Relaxed structures from a DFT study of these cases:
- dicarbonyl(cyclopentadienyl)(ethyl)ruthenium adsorbed on bare C54-TiSi2(001)
- the reaction RuCpEt(CO)2 → Ru(C5H5)Et(CO)* + CO* (RuCpEt(CO)2 = dicarbonyl(cyclopentadienyl)(ethyl)ruthenium) on bare C54-TiSi2(001)
- the reaction RuCpEt(CO)2 → C9H9O2Ru* + H* (by C-H scission; RuCpEt(CO)2 = dicarbonyl(cyclopentadienyl)(ethyl)ruthenium) on bare C54-TiSi2(001)
- the reaction RuCpEt(CO)2 → Ru(C5H5)(CO)2* + Et* (RuCpEt(CO)2 = dicarbonyl(cyclopentadienyl)(ethyl)ruthenium) on bare C54-TiSi2(001)

They can include metastable forms and reference structures, such as a clean host or a free molecule. Learned potentials proposed many of the starting structures, and made any amorphous part.

A slab (C9H10O2RuSi64Ti32), relaxed in r2SCAN+rVV10 with the first 48 atoms held:
118
Lattice="12.5473 0 0 -1.763 12.492 0 0 0 27.5" pbc="T T F"
Si 4.962 0.254 6
Ti 2.242 0.781 6
Si 12.07 1.307 6
Si 9.447 1.816 6
Ti 6.727 2.342 6
Si 4.008 2.869 6
Si 1.384 3.377 6
Ti 11.212 3.904 6
Si 8.493 4.43 6
Si 5.869 4.939 6
Ti 3.15 5.465 6
Si 0.43 5.992 6
Si 10.354 6.5 6
Ti 7.634 7.027 6
Si 4.915 7.553 6
Si 2.292 8.062 6
Ti -0.428 8.588 6
Si 9.4 9.115 6
Si 6.776 9.623 6
Ti 4.057 10.15 6
Si 1.338 10.676 6
Si -1.286 11.184 6
Ti 8.542 11.711 6
Si 5.822 12.238 6
Ti 0 0 8.127
Si 9.828 0.527 8.127
Si 7.204 1.035 8.127
Ti 4.485 1.562 8.127
Si 1.765 2.088 8.127
Si 11.689 2.596 8.127
Ti 8.97 3.123 8.127
Si 6.25 3.65 8.127
Si 3.627 4.158 8.127
Ti 0.907 4.684 8.127
Si 10.735 5.211 8.127
Si 8.112 5.719 8.127
Ti 5.392 6.246 8.127
Si 2.673 6.773 8.127
Si 0.049 7.281 8.127
Ti 9.877 7.808 8.127
Si 7.158 8.334 8.127
Si 4.534 8.842 8.127
Ti 1.814 9.369 8.127
Si -0.905 9.896 8.127
Si 9.019 10.404 8.127
Ti 6.299 10.93 8.127
Si 3.58 11.457 8.127
Si 0.956 11.965 8.127
Si 9.881 4.19 10.249
Ti 11.649 6.252 10.232
Si 6.296 7.33 10.24
Ti 8.1 9.368 10.237
Si 9.876 11.418 10.246
Si 3.551 0.543 10.273
Si 0.9 1.079 10.271
Ti 10.737 1.555 10.338
Si 8.047 2.079 10.258
Ti 2.711 3.131 10.347
Si -0.035 3.695 10.331
Ti 7.182 4.7 10.315
Si 4.458 5.218 10.292
Si 1.829 5.688 10.276
Si 8.928 6.82 10.278
Ti 3.592 7.816 10.286
Si 0.89 8.313 10.251
Si 10.824 8.807 10.279
Si 5.362 9.919 10.257
Si 2.739 10.397 10.266
Ti 0.016 10.914 10.301
Si 7.242 11.907 10.282
Ti 4.514 12.485 10.295
Si 5.402 2.558 10.366
Si 6.68 6.223 12.321
Si 0.565 9.461 12.348
Si -0.463 12.399 12.348
Si 11.313 0.026 12.365
Ti 8.667 0.777 12.366
Si 10.246 3.105 12.377
Si 7.751 3.23 12.375
Si -0.432 5.083 12.433
Ti 9.366 5.519 12.373
Si 4.11 6.454 12.39
Ti 1.388 7.005 12.378
Si 11.22 7.497 12.403
Si 8.541 8.157 12.432
Ti 5.817 8.638 12.398
Si 3.138 9.212 12.382
Ti 10.4 10.103 12.396
Si 7.713 10.581 12.443
Si 5.132 11.158 12.354
Ti 2.224 11.744 12.435
Si 6.053 1.369 12.476
Ti 0.354 2.329 12.529
Ti 5.011 3.987 12.49
Si 2.145 4.46 12.533
Si 3.106 1.827 12.579
C 4.638 0.989 13.7
C 1.949 3.132 13.952
O 2.847 12.204 14.174
O 0.759 2.787 14.386
H 6.066 4.746 14.363
Ru 3.778 2.615 14.761
H 1.998 0.59 14.917
C 5.409 4.182 15.039
H 3.66 5.558 15.288
H 6.667 2.416 15.598
C 4.196 4.681 15.617
C 2.628 1.039 15.691
C 5.803 3.034 15.797
H 3.365 0.288 15.974
H 1.099 2.258 16.657
C 3.819 3.816 16.671
C 4.824 2.796 16.779
C 1.77 1.429 16.881
H 1.143 0.58 17.18
H 2.943 3.916 17.289
H 4.819 1.974 17.478
H 2.37 1.695 17.754

A slab (C9H10O2RuSi64Ti32), relaxed in r2SCAN+rVV10 with the first 48 atoms held:
118
Lattice="12.5473 0 0 -1.763 12.492 0 0 0 27.5" pbc="T T F"
Si 4.962 0.254 6
Ti 2.242 0.781 6
Si 12.07 1.307 6
Si 9.447 1.816 6
Ti 6.727 2.342 6
Si 4.008 2.869 6
Si 1.384 3.377 6
Ti 11.212 3.904 6
Si 8.493 4.43 6
Si 5.869 4.939 6
Ti 3.15 5.465 6
Si 0.43 5.992 6
Si 10.354 6.5 6
Ti 7.634 7.027 6
Si 4.915 7.553 6
Si 2.292 8.062 6
Ti -0.428 8.588 6
Si 9.4 9.115 6
Si 6.776 9.623 6
Ti 4.057 10.15 6
Si 1.338 10.676 6
Si -1.286 11.184 6
Ti 8.542 11.711 6
Si 5.822 12.238 6
Ti 0 0 8.127
Si 9.828 0.527 8.127
Si 7.204 1.035 8.127
Ti 4.485 1.562 8.127
Si 1.765 2.088 8.127
Si 11.689 2.596 8.127
Ti 8.97 3.123 8.127
Si 6.25 3.65 8.127
Si 3.627 4.158 8.127
Ti 0.907 4.684 8.127
Si 10.735 5.211 8.127
Si 8.112 5.719 8.127
Ti 5.392 6.246 8.127
Si 2.673 6.773 8.127
Si 0.049 7.281 8.127
Ti 9.877 7.808 8.127
Si 7.158 8.334 8.127
Si 4.534 8.842 8.127
Ti 1.814 9.369 8.127
Si -0.905 9.896 8.127
Si 9.019 10.404 8.127
Ti 6.299 10.93 8.127
Si 3.58 11.457 8.127
Si 0.956 11.965 8.127
Ti 2.664 3.143 10.244
Si 9.875 4.189 10.244
Ti 11.648 6.232 10.241
Si 6.319 7.305 10.242
Ti 8.111 9.362 10.239
Ti 6.27 0.009 10.328
Si 3.564 0.551 10.272
Si 0.886 1.016 10.287
Ti 10.739 1.54 10.331
Si 8.039 2.091 10.276
Si 5.421 2.611 10.268
Si -0.069 3.695 10.29
Ti 7.203 4.695 10.317
Si 4.448 5.196 10.303
Si 1.824 5.727 10.277
Si 8.953 6.809 10.285
Ti 3.636 7.804 10.345
Si 0.906 8.291 10.29
Si 10.859 8.781 10.291
Si 5.38 9.92 10.256
Si 2.718 10.425 10.273
Ti 0.035 10.902 10.314
Si 9.888 11.401 10.255
Si 7.25 11.901 10.278
Si 2.841 1.777 12.285
Si 11.313 0.018 12.39
Ti 8.684 0.78 12.363
Ti 0.295 2.333 12.397
Si 10.267 3.086 12.369
Si 7.774 3.256 12.412
Si 2.061 4.272 12.395
Ti 9.393 5.503 12.387
Si 6.866 6.27 12.372
Si 4.392 6.417 12.393
Si 11.28 7.421 12.449
Ti 5.856 8.625 12.358
Si 3.165 9.342 12.381
Si 0.632 9.497 12.404
Ti 10.439 10.077 12.406
Si 7.753 10.593 12.448
Si 5.231 11.139 12.373
Ti 2.321 11.809 12.43
Si -0.491 12.315 12.441
Si 6.055 1.387 12.49
Ti 4.843 3.748 12.474
Si -0.432 5.007 12.45
Si 8.576 8.199 12.458
Ti 1.49 6.904 12.568
C 4.268 1.979 13.436
C 3.049 5.515 13.483
O 5.008 0.764 13.807
H 5.803 4.439 14.103
O 2.378 6.483 14.229
Ru 3.177 3.44 14.541
H 0.143 2.391 14.786
C 5.13 4.198 14.973
C 1.067 2.693 15.278
H 4.959 5.199 15.38
H 2.179 0.772 15.505
H 6.046 2.317 15.599
H 0.795 4.897 15.556
C 2.091 1.823 15.742
C 1.352 4 15.781
C 6 3.364 15.903
H 7.026 3.75 15.924
C 2.975 2.568 16.568
C 2.507 3.926 16.601
H 5.627 3.401 16.928
H 3.821 2.161 17.097
H 2.944 4.746 17.147

A slab (C9H10O2RuSi64Ti32), relaxed in r2SCAN+rVV10 with the first 48 atoms held:
118
Lattice="12.5473 0 0 -1.763 12.492 0 0 0 27.5" pbc="T T F"
Si 4.962 0.254 6
Ti 2.242 0.781 6
Si 12.07 1.307 6
Si 9.447 1.816 6
Ti 6.727 2.342 6
Si 4.008 2.869 6
Si 1.384 3.377 6
Ti 11.212 3.904 6
Si 8.493 4.43 6
Si 5.869 4.939 6
Ti 3.15 5.465 6
Si 0.43 5.992 6
Si 10.354 6.5 6
Ti 7.634 7.027 6
Si 4.915 7.553 6
Si 2.292 8.062 6
Ti -0.428 8.588 6
Si 9.4 9.115 6
Si 6.776 9.623 6
Ti 4.057 10.15 6
Si 1.338 10.676 6
Si -1.286 11.184 6
Ti 8.542 11.711 6
Si 5.822 12.238 6
Ti 0 0 8.127
Si 9.828 0.527 8.127
Si 7.204 1.035 8.127
Ti 4.485 1.562 8.127
Si 1.765 2.088 8.127
Si 11.689 2.596 8.127
Ti 8.97 3.123 8.127
Si 6.25 3.65 8.127
Si 3.627 4.158 8.127
Ti 0.907 4.684 8.127
Si 10.735 5.211 8.127
Si 8.112 5.719 8.127
Ti 5.392 6.246 8.127
Si 2.673 6.773 8.127
Si 0.049 7.281 8.127
Ti 9.877 7.808 8.127
Si 7.158 8.334 8.127
Si 4.534 8.842 8.127
Ti 1.814 9.369 8.127
Si -0.905 9.896 8.127
Si 9.019 10.404 8.127
Ti 6.299 10.93 8.127
Si 3.58 11.457 8.127
Si 0.956 11.965 8.127
Si 9.878 4.197 10.247
Ti 11.653 6.257 10.228
Si 6.294 7.332 10.248
Ti 8.088 9.37 10.239
Si 9.88 11.408 10.242
Ti 4.526 12.481 10.227
Si 3.561 0.536 10.306
Si 0.933 1.06 10.275
Ti 10.752 1.56 10.338
Si 8.066 2.073 10.25
Si 5.427 2.556 10.294
Si -0.036 3.703 10.336
Ti 7.181 4.697 10.336
Si 4.49 5.188 10.287
Si 1.828 5.678 10.28
Si 8.923 6.827 10.28
Ti 3.597 7.813 10.323
Si 0.894 8.325 10.252
Si 10.816 8.808 10.28
Si 5.348 9.937 10.285
Si 2.735 10.434 10.272
Ti 0.025 10.924 10.308
Si 7.248 11.908 10.282
Ti 2.725 3.125 10.358
Si 11.276 0.008 12.351
Ti 8.638 0.766 12.36
Si 5.875 1.246 12.365
Si 10.21 3.118 12.371
Si 7.716 3.176 12.367
Ti 5.009 3.851 12.436
Si -0.456 5.11 12.446
Ti 9.348 5.523 12.373
Si 6.649 6.236 12.357
Si 4.082 6.329 12.4
Ti 1.379 7.005 12.363
Si 11.206 7.483 12.406
Si 8.506 8.173 12.447
Ti 5.756 8.637 12.394
Si 3.033 9.246 12.372
Si 0.513 9.458 12.368
Ti 10.386 10.1 12.397
Si 7.643 10.564 12.447
Si 5.056 11.297 12.41
Si -0.493 12.365 12.366
Ti 0.312 2.291 12.497
Ti 2.259 11.75 12.478
Si 3.002 1.824 12.639
Si 2.182 4.488 12.568
C 1.825 3.087 13.882
O 0.573 2.912 14.307
H 5.872 4.565 14.363
O 2.222 12.026 14.646
C 3.774 0.709 14.715
Ru 3.487 2.432 15.105
C 5.203 4.069 15.074
H 3.583 5.584 15.361
H 1.26 0.969 15.5
H 6.379 2.261 15.656
C 4.093 4.703 15.721
C 5.558 2.932 15.863
C 1.907 1.442 16.238
H 0.724 3.221 16.67
H 2.392 0.651 16.816
C 3.764 3.969 16.864
C 4.661 2.855 16.963
C 1.083 2.319 17.163
H 0.199 1.761 17.494
H 2.952 4.189 17.536
H 4.683 2.122 17.755
H 1.633 2.599 18.064

A slab (C9H10O2RuSi64Ti32), relaxed in r2SCAN+rVV10 with the first 48 atoms held:
118
Lattice="12.5473 0 0 -1.763 12.492 0 0 0 27.5" pbc="T T F"
Si 4.962 0.254 6
Ti 2.242 0.781 6
Si 12.07 1.307 6
Si 9.447 1.816 6
Ti 6.727 2.342 6
Si 4.008 2.869 6
Si 1.384 3.377 6
Ti 11.212 3.904 6
Si 8.493 4.43 6
Si 5.869 4.939 6
Ti 3.15 5.465 6
Si 0.43 5.992 6
Si 10.354 6.5 6
Ti 7.634 7.027 6
Si 4.915 7.553 6
Si 2.292 8.062 6
Ti -0.428 8.588 6
Si 9.4 9.115 6
Si 6.776 9.623 6
Ti 4.057 10.15 6
Si 1.338 10.676 6
Si -1.286 11.184 6
Ti 8.542 11.711 6
Si 5.822 12.238 6
Ti 0 0 8.127
Si 9.828 0.527 8.127
Si 7.204 1.035 8.127
Ti 4.485 1.562 8.127
Si 1.765 2.088 8.127
Si 11.689 2.596 8.127
Ti 8.97 3.123 8.127
Si 6.25 3.65 8.127
Si 3.627 4.158 8.127
Ti 0.907 4.684 8.127
Si 10.735 5.211 8.127
Si 8.112 5.719 8.127
Ti 5.392 6.246 8.127
Si 2.673 6.773 8.127
Si 0.049 7.281 8.127
Ti 9.877 7.808 8.127
Si 7.158 8.334 8.127
Si 4.534 8.842 8.127
Ti 1.814 9.369 8.127
Si -0.905 9.896 8.127
Si 9.019 10.404 8.127
Ti 6.299 10.93 8.127
Si 3.58 11.457 8.127
Si 0.956 11.965 8.127
Ti 2.667 3.126 10.227
Si 9.861 4.211 10.249
Ti 8.102 9.366 10.24
Ti 6.261 0.03 10.323
Si 3.553 0.558 10.268
Si 0.879 1.027 10.278
Ti 10.739 1.544 10.329
Si 8.039 2.102 10.274
Si 5.41 2.609 10.264
Si -0.085 3.702 10.295
Ti 7.178 4.705 10.328
Si 4.439 5.208 10.272
Si 1.851 5.702 10.269
Ti 11.656 6.237 10.253
Si 8.946 6.815 10.288
Si 6.316 7.299 10.264
Si 0.919 8.29 10.278
Si 10.851 8.785 10.278
Si 5.376 9.931 10.257
Si 2.722 10.432 10.279
Ti 0.034 10.909 10.323
Si 9.888 11.402 10.254
Si 7.248 11.908 10.283
Ti 3.626 7.811 10.369
Si 2.843 1.805 12.313
Si 1.94 4.273 12.312
Ti 8.7 0.806 12.357
Ti 0.264 2.319 12.396
Si 10.288 3.115 12.375
Si 7.817 3.291 12.409
Ti 9.411 5.538 12.403
Si 6.851 6.25 12.416
Ti 1.547 6.97 12.437
Ti 5.882 8.663 12.366
Si 0.638 9.445 12.403
Si 3.189 9.381 12.394
Ti 10.453 10.071 12.392
Si 5.243 11.169 12.354
Ti 2.327 11.85 12.42
Si -0.508 12.354 12.419
Si 9.533 12.489 12.392
Si 6.083 1.415 12.477
Ti 4.772 3.82 12.464
Si -0.457 5.093 12.525
Si 4.389 6.48 12.489
Si 11.347 7.471 12.458
Si 8.561 8.205 12.456
Si 7.771 10.592 12.462
C 3.241 5.008 13.417
C 4.309 1.948 13.451
O 5.071 0.74 13.788
O 3.151 6.428 13.786
H 5.826 4.276 14.186
Ru 3.226 3.286 14.604
H 0.122 2.451 14.82
C 5.177 4.035 15.066
C 1.06 2.677 15.326
H 2.039 0.678 15.517
H 5.014 5.025 15.504
H 6.093 2.133 15.611
H 0.898 4.875 15.685
C 2.027 1.727 15.772
C 1.417 3.946 15.869
C 6.04 3.164 15.965
H 7.064 3.553 16.016
C 2.95 2.391 16.62
C 2.571 3.778 16.674
H 5.653 3.147 16.985
H 3.766 1.925 17.147
H 3.062 4.553 17.241

A slab (C9H10O2RuSi64Ti32), relaxed in r2SCAN+rVV10 with the first 48 atoms held:
118
Lattice="12.5473 0 0 -1.763 12.492 0 0 0 27.5" pbc="T T F"
Si 4.962 0.254 6
Ti 2.242 0.781 6
Si 12.07 1.307 6
Si 9.447 1.816 6
Ti 6.727 2.342 6
Si 4.008 2.869 6
Si 1.384 3.377 6
Ti 11.212 3.904 6
Si 8.493 4.43 6
Si 5.869 4.939 6
Ti 3.15 5.465 6
Si 0.43 5.992 6
Si 10.354 6.5 6
Ti 7.634 7.027 6
Si 4.915 7.553 6
Si 2.292 8.062 6
Ti -0.428 8.588 6
Si 9.4 9.115 6
Si 6.776 9.623 6
Ti 4.057 10.15 6
Si 1.338 10.676 6
Si -1.286 11.184 6
Ti 8.542 11.711 6
Si 5.822 12.238 6
Ti 0 0 8.127
Si 9.828 0.527 8.127
Si 7.204 1.035 8.127
Ti 4.485 1.562 8.127
Si 1.765 2.088 8.127
Si 11.689 2.596 8.127
Ti 8.97 3.123 8.127
Si 6.25 3.65 8.127
Si 3.627 4.158 8.127
Ti 0.907 4.684 8.127
Si 10.735 5.211 8.127
Si 8.112 5.719 8.127
Ti 5.392 6.246 8.127
Si 2.673 6.773 8.127
Si 0.049 7.281 8.127
Ti 9.877 7.808 8.127
Si 7.158 8.334 8.127
Si 4.534 8.842 8.127
Ti 1.814 9.369 8.127
Si -0.905 9.896 8.127
Si 9.019 10.404 8.127
Ti 6.299 10.93 8.127
Si 3.58 11.457 8.127
Si 0.956 11.965 8.127
Ti 11.648 6.251 10.24
Si 6.298 7.329 10.243
Ti 8.102 9.368 10.24
Si 9.886 11.417 10.245
Ti 6.277 0.001 10.313
Si 3.559 0.529 10.268
Si 0.9 1.071 10.275
Si 8.044 2.096 10.269
Ti 2.711 3.113 10.338
Si -0.04 3.697 10.313
Si 9.889 4.2 10.251
Ti 7.178 4.702 10.311
Si 4.453 5.224 10.293
Si 1.833 5.703 10.259
Si 8.925 6.823 10.28
Ti 3.595 7.82 10.274
Si 0.89 8.308 10.257
Si 10.832 8.801 10.28
Si 5.361 9.915 10.255
Si 2.741 10.391 10.274
Ti 0.018 10.91 10.29
Si 7.237 11.909 10.281
Ti 10.739 1.565 10.351
Si 5.395 2.578 10.365
Si 6.691 6.207 12.324
Si -0.484 12.355 12.345
Si 11.291 0.002 12.373
Ti 8.646 0.776 12.354
Si 10.214 3.113 12.385
Si 7.724 3.254 12.41
Si 2.121 4.489 12.367
Ti 9.356 5.53 12.387
Si 4.126 6.503 12.379
Ti 1.394 6.998 12.396
Si 11.234 7.485 12.426
Si 8.545 8.172 12.441
Ti 5.83 8.637 12.405
Si 3.145 9.188 12.397
Si 0.564 9.466 12.352
Ti 10.404 10.098 12.394
Si 7.708 10.582 12.449
Si 5.11 11.133 12.355
Ti 2.203 11.745 12.437
Si 6.024 1.423 12.484
Ti 0.423 2.379 12.535
Ti 4.957 4 12.49
Si -0.471 5.086 12.458
Si 3.045 1.812 12.587
C 4.589 1.003 13.676
C 1.857 2.643 14.145
O 2.868 12.214 14.157
H 5.879 4.789 14.381
O 0.67 2.494 14.539
Ru 3.662 2.577 14.847
H 2.199 0.309 15.106
C 5.248 4.204 15.061
H 3.428 5.49 15.286
C 4.009 4.65 15.634
H 6.609 2.533 15.665
C 2.761 0.876 15.853
C 5.712 3.104 15.851
H 3.61 0.257 16.137
C 3.695 3.803 16.728
H 1.092 1.91 16.8
C 4.758 2.849 16.851
C 1.878 1.195 17.043
H 1.383 0.28 17.391
H 2.827 3.879 17.361
H 4.804 2.047 17.572
H 2.446 1.586 17.89

A slab (C9H10O2RuSi64Ti32), relaxed in r2SCAN+rVV10 with the first 48 atoms held:
118
Lattice="12.5473 0 0 -1.763 12.492 0 0 0 27.5" pbc="T T F"
Si 4.962 0.254 6
Ti 2.242 0.781 6
Si 12.07 1.307 6
Si 9.447 1.816 6
Ti 6.727 2.342 6
Si 4.008 2.869 6
Si 1.384 3.377 6
Ti 11.212 3.904 6
Si 8.493 4.43 6
Si 5.869 4.939 6
Ti 3.15 5.465 6
Si 0.43 5.992 6
Si 10.354 6.5 6
Ti 7.634 7.027 6
Si 4.915 7.553 6
Si 2.292 8.062 6
Ti -0.428 8.588 6
Si 9.4 9.115 6
Si 6.776 9.623 6
Ti 4.057 10.15 6
Si 1.338 10.676 6
Si -1.286 11.184 6
Ti 8.542 11.711 6
Si 5.822 12.238 6
Ti 0 0 8.127
Si 9.828 0.527 8.127
Si 7.204 1.035 8.127
Ti 4.485 1.562 8.127
Si 1.765 2.088 8.127
Si 11.689 2.596 8.127
Ti 8.97 3.123 8.127
Si 6.25 3.65 8.127
Si 3.627 4.158 8.127
Ti 0.907 4.684 8.127
Si 10.735 5.211 8.127
Si 8.112 5.719 8.127
Ti 5.392 6.246 8.127
Si 2.673 6.773 8.127
Si 0.049 7.281 8.127
Ti 9.877 7.808 8.127
Si 7.158 8.334 8.127
Si 4.534 8.842 8.127
Ti 1.814 9.369 8.127
Si -0.905 9.896 8.127
Si 9.019 10.404 8.127
Ti 6.299 10.93 8.127
Si 3.58 11.457 8.127
Si 0.956 11.965 8.127
Ti 6.29 0.001 10.238
Si 8.074 2.047 10.248
Ti -0.88 6.232 10.232
Si 6.286 7.32 10.248
Si 0.898 8.315 10.249
Ti 8.094 9.361 10.242
Si 3.536 0.559 10.284
Si 0.939 1.044 10.279
Ti 10.763 1.54 10.341
Si 5.471 2.556 10.31
Ti 2.69 3.15 10.292
Si -0.038 3.675 10.301
Si 9.895 4.169 10.26
Ti 7.192 4.685 10.339
Si 4.496 5.177 10.274
Si 1.849 5.687 10.269
Si 8.929 6.813 10.288
Ti 3.589 7.825 10.33
Si 10.821 8.784 10.277
Si 5.341 9.945 10.281
Si 2.72 10.448 10.261
Ti 0.007 10.91 10.331
Si 9.857 11.421 10.271
Si 7.238 11.908 10.294
Si 3.451 1.947 12.339
Ti 8.56 0.73 12.396
Ti 0.543 2.318 12.445
Si 10.27 3.055 12.372
Si 7.737 3.154 12.358
Si -0.406 5.062 12.438
Ti 9.343 5.486 12.381
Si 6.679 6.255 12.373
Si 4.122 6.354 12.361
Ti 1.439 7.001 12.361
Si 11.22 7.425 12.426
Ti 5.739 8.638 12.39
Si 3.047 9.333 12.385
Si 0.48 9.4 12.353
Ti 10.315 10.025 12.381
Si 4.916 11.245 12.433
Ti 2.147 11.763 12.417
Si -0.779 12.241 12.445
Si 5.884 1.117 12.492
Ti 5.066 3.918 12.524
Si 2.154 4.429 12.533
Si 8.453 8.132 12.45
Si 7.625 10.511 12.474
Si 9.341 12.459 12.461
C 2.089 1.251 13.459
O 0.493 12.273 13.653
C 3.692 3.41 14.158
O 4.756 3.94 14.541
Ru 2.041 2.738 14.914
H 4.177 1.03 14.958
H 11.556 2.947 15.017
H 0.414 5.24 15.109
C -0.098 3.119 15.599
C 0.63 4.35 15.681
C 3.533 1.368 15.773
H 0.527 12.083 15.949
H 4.147 2.011 16.408
C 3.009 0.164 16.534
C 0.507 2.204 16.501
C 1.659 4.207 16.646
H 0.195 1.188 16.684
H 2.079 11.983 16.767
H 2.378 4.959 16.931
C 1.59 2.885 17.14
H 2.54 0.426 17.483
H 2.25 2.463 17.878

A slab (C9H10O2RuSi64Ti32), relaxed in r2SCAN+rVV10 with the first 48 atoms held:
118
Lattice="12.5473 0 0 -1.763 12.492 0 0 0 27.5" pbc="T T F"
Si 4.962 0.254 6
Ti 2.242 0.781 6
Si 12.07 1.307 6
Si 9.447 1.816 6
Ti 6.727 2.342 6
Si 4.008 2.869 6
Si 1.384 3.377 6
Ti 11.212 3.904 6
Si 8.493 4.43 6
Si 5.869 4.939 6
Ti 3.15 5.465 6
Si 0.43 5.992 6
Si 10.354 6.5 6
Ti 7.634 7.027 6
Si 4.915 7.553 6
Si 2.292 8.062 6
Ti -0.428 8.588 6
Si 9.4 9.115 6
Si 6.776 9.623 6
Ti 4.057 10.15 6
Si 1.338 10.676 6
Si -1.286 11.184 6
Ti 8.542 11.711 6
Si 5.822 12.238 6
Ti 0 0 8.127
Si 9.828 0.527 8.127
Si 7.204 1.035 8.127
Ti 4.485 1.562 8.127
Si 1.765 2.088 8.127
Si 11.689 2.596 8.127
Ti 8.97 3.123 8.127
Si 6.25 3.65 8.127
Si 3.627 4.158 8.127
Ti 0.907 4.684 8.127
Si 10.735 5.211 8.127
Si 8.112 5.719 8.127
Ti 5.392 6.246 8.127
Si 2.673 6.773 8.127
Si 0.049 7.281 8.127
Ti 9.877 7.808 8.127
Si 7.158 8.334 8.127
Si 4.534 8.842 8.127
Ti 1.814 9.369 8.127
Si -0.905 9.896 8.127
Si 9.019 10.404 8.127
Ti 6.299 10.93 8.127
Si 3.58 11.457 8.127
Si 0.956 11.965 8.127
Ti 10.752 1.545 10.249
Si 8.018 2.084 10.246
Si 8.95 6.771 10.238
Ti 3.63 7.817 10.237
Si 5.374 9.878 10.247
Si 7.23 11.972 10.247
Si 3.563 0.52 10.314
Si 0.954 1.022 10.287
Si 5.406 2.643 10.282
Ti 2.694 3.127 10.346
Si 0.022 3.652 10.328
Si 9.908 4.097 10.277
Ti 7.214 4.674 10.292
Si 4.481 5.231 10.332
Si 1.841 5.749 10.269
Ti 11.635 6.257 10.304
Si 6.331 7.261 10.261
Si 0.859 8.368 10.294
Si 10.793 8.855 10.253
Ti 8.093 9.369 10.326
Si 2.756 10.374 10.308
Ti 0.021 10.939 10.254
Si 9.848 11.499 10.281
Ti 4.517 12.474 10.278
Si 5.788 1.404 12.287
Ti 9.378 5.429 12.336
Si 5.043 11.037 12.339
Si 11.249 0.302 12.434
Ti 8.494 0.777 12.38
Si 7.821 3.27 12.351
Si 2.372 4.57 12.382
Si 11.813 4.666 12.407
Si 6.579 6.048 12.369
Si 4.036 6.59 12.446
Si 11.11 7.711 12.352
Si 8.576 7.88 12.379
Ti 5.879 8.575 12.384
Si 3.19 9.06 12.415
Si 0.472 9.652 12.395
Ti 10.28 10.171 12.377
Si 7.588 10.827 12.376
Si -0.401 12.261 12.38
Si 3.187 1.773 12.542
Ti 0.511 2.308 12.465
Si 10.376 2.655 12.541
Ti 1.351 7.085 12.547
Ti 2.312 11.693 12.504
Ti 4.875 3.873 12.617
C 0.831 5.117 13.306
H 5.771 3.122 14.188
O 0.899 6.139 14.193
H 4.829 4.617 14.639
O 2.469 12.11 14.632
C 3.961 0.787 14.694
H 0.082 2.742 14.818
Ru 3.21 2.393 14.93
C 5.028 3.552 14.913
C 0.969 2.705 15.449
H 1.506 4.867 15.689
H 1.128 0.532 15.942
C 1.669 3.837 15.964
H 6.802 4.077 16.049
C 1.463 1.545 16.107
C 5.844 3.566 16.2
H 6.052 2.547 16.532
C 2.571 3.368 16.953
H 5.322 4.079 17.006
C 2.452 1.962 17.05
H 3.232 3.986 17.538
H 3.01 1.316 17.709
